Relaxed structures: R-3m CuGaO2(01-12) on F-43m VFeSb(100)

2 cells of CuGaO2(01-12) on 2 of VFeSb(100), with [01-1-1] along [001]; the film is strained by −3.1% and −4.0% in the plane and +4.0% along its normal. The learned potential PET-MAD placed the film on the substrate, for up to three pairs of terminations. DFT then relaxed up to 6 Å on each side of the interface, with the rest of the substrate held and the rest of the film rigid, and the same atoms of each slab alone.

The interface (18 Cu, 16 Fe, 18 Ga, 36 O, 16 Sb and 16 V atoms), relaxed in r2SCAN+rVV10:
120
Lattice="4.0576 4.0576 0 -4.0576 4.0576 0 0 0 60.48" pbc="T T F"
Fe -0.001 6.089 7.506
Sb -0.007 0.325 8.431
Sb -0.006 3.736 8.431
V -1.723 6.091 8.809
V 1.704 6.089 8.81
Fe -2.034 4.061 10.048
Fe 2.025 4.059 10.048
V 0 0.003 11.431
V 0 4.06 11.431
Sb -2.029 2.031 11.527
Sb 2.028 2.03 11.527
Fe 0 2.029 12.923
Fe 0 6.086 12.923
Sb 0 0 14.358
V -2.029 2.029 14.358
V 2.029 2.029 14.358
Sb 0 4.058 14.358
Fe -2.029 4.058 15.792
Fe 2.029 4.058 15.792
V 0 0 17.227
Sb -2.029 2.029 17.227
Sb 2.029 2.029 17.227
V 0 4.058 17.227
Fe 0 2.029 18.661
Fe 0 6.086 18.661
Sb 0 0 20.096
V -2.029 2.029 20.096
V 2.029 2.029 20.096
Sb 0 4.058 20.096
Fe -2.029 4.058 21.531
Fe 2.029 4.058 21.531
V 0 0 22.965
Sb -2.029 2.029 22.965
Sb 2.029 2.029 22.965
V 0 4.058 22.965
Fe 0 2.029 24.4
Fe 0 6.086 24.4
Sb -4.033 4.058 25.804
V 2.036 6.071 25.821
Sb -0.002 4.05 25.854
V -2.008 6.093 25.862
Fe 2.095 4.028 27.239
Fe -2.081 4.096 27.291
V 0.084 0.153 28.692
V 0.058 3.999 28.727
Sb 1.908 6.058 28.654
Sb -1.797 6.107 28.794
Fe 0.007 2.381 29.85
O 0.223 0.225 30.765
Cu 1.869 2.484 31.338
O -1.305 2.645 31.409
Ga 0.936 7.004 31.932
Cu -0.081 3.907 31.961
Ga 2.931 4.878 31.998
O 1.108 5.171 32.574
O -0.902 7.09 32.659
O -0.639 1.302 33.848
O -2.685 3.384 33.832
Cu 0.551 2.543 34.484
Cu -1.445 4.55 34.498
Ga 1.581 5.595 34.492
Ga -0.468 7.58 34.503
O 1.765 3.756 35.122
O -0.24 5.766 35.139
O 2.008 6.005 36.414
O -0.026 8.03 36.42
Cu -0.842 3.155 37.036
Ga 2.201 4.17 37.037
Cu -2.871 5.184 37.036
Ga 0.172 6.198 37.037
O 0.364 4.356 37.629
O -1.665 6.385 37.629
O 2.525 4.501 38.999
O 0.496 6.529 38.999
Cu -0.325 1.643 39.59
Cu -2.354 3.672 39.59
Ga 0.689 4.686 39.591
Ga -1.34 6.715 39.591
O 0.88 2.844 40.183
O -1.149 4.873 40.183
O 1.013 5.017 41.553
O -1.016 7.046 41.553
Cu -1.837 2.16 42.144
Ga 1.206 3.174 42.145
Cu -3.866 4.189 42.144
Ga -0.823 5.203 42.145
O -0.632 3.361 42.737
O -2.661 5.39 42.737
O 1.53 3.505 44.107
O -0.499 5.534 44.107
Ga -0.306 3.691 44.699
Cu 2.737 4.706 44.698
Ga -2.335 5.72 44.699
Cu 0.708 6.734 44.698
O -0.115 1.849 45.291
O -2.144 3.878 45.291
O 0.018 4.022 46.661
O -2.011 6.051 46.661
Ga 0.21 2.179 47.253
Ga -1.818 4.208 47.253
Cu 1.225 5.222 47.252
Cu -0.804 7.251 47.252
O -1.627 2.366 47.845
O -3.656 4.394 47.845
O 0.614 2.58 49.168
O -1.415 4.608 49.168
Ga -1.197 2.797 49.805
Cu 1.831 3.792 49.751
Ga -3.226 4.826 49.805
Cu -0.198 5.82 49.751
O 3.04 5.005 50.354
O 1.011 7.034 50.354
O -0.838 3.155 51.778
O -2.866 5.184 51.778
Ga -0.744 1.219 52.269
Ga -2.772 3.248 52.269
Cu 0.41 4.4 52.298
Cu -1.619 6.428 52.298
O 1.619 5.611 52.975
O -0.41 7.64 52.975

The strained slab of R-3m CuGaO2(01-12) alone (18 Cu, 18 Ga and 36 O atoms), relaxed in r2SCAN+rVV10:
72
Lattice="4.0576 4.0576 0 -4.0576 4.0576 0 0 0 35.84" pbc="T T F"
O -1.212 2.711 7.098
O -3.24 4.74 7.098
Ga -0.881 1.012 7.794
Ga -2.91 3.041 7.794
Cu -0.004 3.919 7.767
Cu -2.033 5.947 7.767
O 1.24 5.162 8.281
O -0.789 7.191 8.281
O -0.605 1.289 9.703
O -2.633 3.318 9.703
Cu 0.604 2.498 10.317
Cu -1.425 4.526 10.317
Ga 1.603 5.526 10.261
Ga -0.426 7.554 10.261
O 1.819 3.712 10.894
O -0.21 5.741 10.894
O 2.037 5.96 12.201
O 0.008 7.989 12.201
Cu -0.806 3.117 12.816
Ga 2.237 4.131 12.817
Cu -2.835 5.145 12.816
Ga 0.208 6.159 12.817
O 0.399 4.317 13.409
O -1.63 6.346 13.409
O 2.561 4.462 14.779
O 0.532 6.491 14.779
Cu -0.29 1.605 15.37
Cu -2.318 3.633 15.37
Ga 0.725 4.647 15.371
Ga -1.304 6.676 15.371
O 0.916 2.805 15.963
O -1.113 4.834 15.963
O 1.049 4.979 17.333
O -0.98 7.007 17.333
Cu -1.802 2.121 17.924
Ga 1.241 3.135 17.925
Cu -3.83 4.15 17.924
Ga -0.787 5.164 17.925
O -0.596 3.322 18.517
O -2.625 5.351 18.517
O 1.565 3.466 19.887
O -0.463 5.495 19.887
Ga -0.271 3.652 20.479
Cu 2.773 4.667 20.478
Ga -2.3 5.681 20.479
Cu 0.744 6.696 20.478
O -0.08 1.81 21.071
O -2.108 3.839 21.071
O 0.053 3.983 22.44
O -1.976 6.012 22.44
Ga 0.246 2.14 23.032
Ga -1.783 4.169 23.032
Cu 1.26 5.184 23.031
Cu -0.768 7.212 23.031
O -1.592 2.327 23.625
O -3.62 4.356 23.625
O 0.65 2.541 24.948
O -1.379 4.569 24.948
Cu 1.866 3.753 25.531
Cu -0.163 5.781 25.531
Ga -1.161 2.758 25.584
Ga -3.19 4.787 25.584
O 3.076 4.966 26.133
O 1.047 6.995 26.133
O -0.802 3.116 27.558
O -2.831 5.145 27.558
Ga -0.708 1.18 28.049
Ga -2.737 3.209 28.049
Cu 0.445 4.361 28.077
Cu -1.584 6.39 28.077
O 1.654 5.572 28.755
O -0.374 7.601 28.755
